Relaxed surfaces of Ti16N21 (C2/m)

Miller indices refer to the conventional cell with roughly a = 15.9 Å, b = 3.0 Å, c = 16.6 Å, beta = 96.3°. A slab's termination, or an adsorbate's site, needn't be the most stable one. Unless it was free, the lattice is the bulk crystal's, which may come from another functional.

A (001) slab (21 N and 16 Ti atoms), relaxed in RPBE:
37
Lattice="3.0065 0 0 -1.5032 8.0525 0 0 0 30.4572" pbc="T T F"
N 1.503 3.679 7.388
Ti 0 4.814 7.908
N 1.503 6.404 8.098
Ti 0 7.622 8.662
N 0 1.097 8.836
Ti 1.503 2.591 8.966
N 0 3.896 9.591
N 0 7.407 10.557
Ti 0 0.669 11.077
N 1.503 2.134 11.227
Ti 0 3.564 11.528
N 1.503 4.979 12.03
Ti 0 6.486 12.331
N 1.503 7.754 12.799
N 0 3.197 13.707
Ti 1.503 4.372 14.041
N 0 6 14.427
Ti 1.503 7.598 14.852
N 1.503 0.911 15.229
Ti 0 2.278 15.605
N 1.503 3.876 16.03
Ti 0 5.503 16.416
N 1.503 6.678 16.75
N 0 2.122 17.658
Ti 1.503 3.389 18.126
N 0 4.896 18.427
Ti 1.503 6.312 18.93
N 0 7.742 19.23
Ti 0 1.154 19.381
N 1.503 2.468 19.9
N 1.503 5.979 20.866
Ti 0 7.284 21.492
N 0 0.726 21.622
Ti 1.503 2.253 21.796
N 0 3.472 22.359
Ti 1.503 5.062 22.549
N 0 6.197 23.069

A (001) slab with Cl added as an adsorbate (1 Cl, 42 N and 32 Ti atoms), relaxed in RPBE with the first 38 atoms held:
75
Lattice="6.013 0 0 -1.5032 8.0525 0 0 0 30.4572" pbc="T T F"
N 1.503 3.679 6.138
N 4.51 3.679 6.138
Ti 0 4.814 6.658
Ti 3.006 4.814 6.658
N 1.503 6.404 6.848
N 4.51 6.404 6.848
Ti 0 7.622 7.412
Ti 3.006 7.622 7.412
N 0 1.097 7.586
N 3.006 1.097 7.586
Ti 1.503 2.591 7.716
Ti 4.51 2.591 7.716
N 0 3.896 8.341
N 3.006 3.896 8.341
N 0 7.407 9.307
N 3.006 7.407 9.307
Ti 0 0.669 9.827
Ti 3.006 0.669 9.827
N 1.503 2.134 9.977
N 4.51 2.134 9.977
Ti 0 3.564 10.278
Ti 3.006 3.564 10.278
N 1.503 4.979 10.78
N 4.51 4.979 10.78
Ti 0 6.486 11.081
Ti 3.006 6.486 11.081
N 1.503 7.754 11.549
N 4.51 7.754 11.549
N 0 3.197 12.457
N 3.006 3.197 12.457
Ti 1.503 4.372 12.791
Ti 4.51 4.372 12.791
N 0 6 13.177
N 3.006 6 13.177
Ti 1.503 7.598 13.602
Ti 4.51 7.598 13.602
N 1.503 0.911 13.979
N 4.51 0.911 13.979
Ti -0.003 2.291 14.389
Ti 3.009 2.29 14.387
N 1.502 3.876 14.769
N 4.51 3.864 14.768
Ti 0.001 5.494 15.188
Ti 3.006 5.493 15.197
N 1.503 6.679 15.475
N 4.511 6.679 15.475
N 0.01 2.144 16.414
N 2.995 2.142 16.414
Ti 1.504 3.359 16.907
Ti 4.507 3.371 16.949
N -0.001 4.911 17.166
N 3.008 4.907 17.159
Ti 1.492 6.327 17.702
Ti 4.523 6.339 17.694
N 0.002 7.712 17.972
N 3.006 7.749 17.983
Ti -0.044 1.188 18.226
Ti 3.048 1.184 18.223
N 4.508 2.425 18.646
N 1.503 2.477 18.673
N 1.515 5.97 19.605
N 4.5 5.977 19.599
Ti 0.002 7.285 20.221
N 0.034 0.716 20.335
N 2.975 0.714 20.337
Ti 3.006 7.279 20.251
Ti 1.5 2.234 20.562
Ti 4.503 2.201 20.982
N 0 3.479 21.109
N 3.003 3.472 21.115
Ti 1.5 5.054 21.302
Ti 4.517 5.06 21.286
N 0 6.186 21.798
N 3.008 6.182 21.801
Cl 4.514 1.473 23.161

A (001) slab (42 N and 32 Ti atoms), relaxed in RPBE with the first 38 atoms held:
74
Lattice="6.013 0 0 -1.5032 8.0525 0 0 0 30.4572" pbc="T T F"
N 1.503 3.679 6.138
N 4.51 3.679 6.138
Ti 0 4.814 6.658
Ti 3.006 4.814 6.658
N 1.503 6.404 6.848
N 4.51 6.404 6.848
Ti 0 7.622 7.412
Ti 3.006 7.622 7.412
N 0 1.097 7.586
N 3.006 1.097 7.586
Ti 1.503 2.591 7.716
Ti 4.51 2.591 7.716
N 0 3.896 8.341
N 3.006 3.896 8.341
N 0 7.407 9.307
N 3.006 7.407 9.307
Ti 0 0.669 9.827
Ti 3.006 0.669 9.827
N 1.503 2.134 9.977
N 4.51 2.134 9.977
Ti 0 3.564 10.278
Ti 3.006 3.564 10.278
N 1.503 4.979 10.78
N 4.51 4.979 10.78
Ti 0 6.486 11.081
Ti 3.006 6.486 11.081
N 1.503 7.754 11.549
N 4.51 7.754 11.549
N 0 3.197 12.457
N 3.006 3.197 12.457
Ti 1.503 4.372 12.791
Ti 4.51 4.372 12.791
N 0 6 13.177
N 3.006 6 13.177
Ti 1.503 7.598 13.602
Ti 4.51 7.598 13.602
N 1.503 0.911 13.979
N 4.51 0.911 13.979
Ti 0 2.279 14.356
Ti 3.006 2.28 14.355
N 1.502 3.875 14.78
N 4.509 3.877 14.779
Ti 0 5.502 15.168
Ti 3.007 5.502 15.169
N 1.503 6.68 15.5
N 4.509 6.68 15.501
N -0.002 2.126 16.412
N 3.007 2.125 16.41
Ti 1.502 3.393 16.881
Ti 4.508 3.391 16.884
N 0.001 4.901 17.176
N 3.005 4.901 17.176
Ti 1.502 6.316 17.677
Ti 4.51 6.319 17.678
N -0.001 7.747 17.979
N 3.006 7.747 17.98
Ti 0 1.157 18.135
Ti 3.004 1.156 18.132
N 1.503 2.475 18.653
N 4.508 2.476 18.652
N 1.502 5.987 19.618
N 4.509 5.986 19.617
Ti 0 7.291 20.244
Ti 3.005 7.29 20.24
N -0.003 0.735 20.37
N 3.007 0.734 20.374
Ti 1.502 2.263 20.547
Ti 4.507 2.258 20.546
N -0.001 3.479 21.111
N 3.004 3.48 21.11
Ti 1.503 5.07 21.3
Ti 4.509 5.069 21.298
N -0.001 6.206 21.821
N 3.006 6.204 21.82
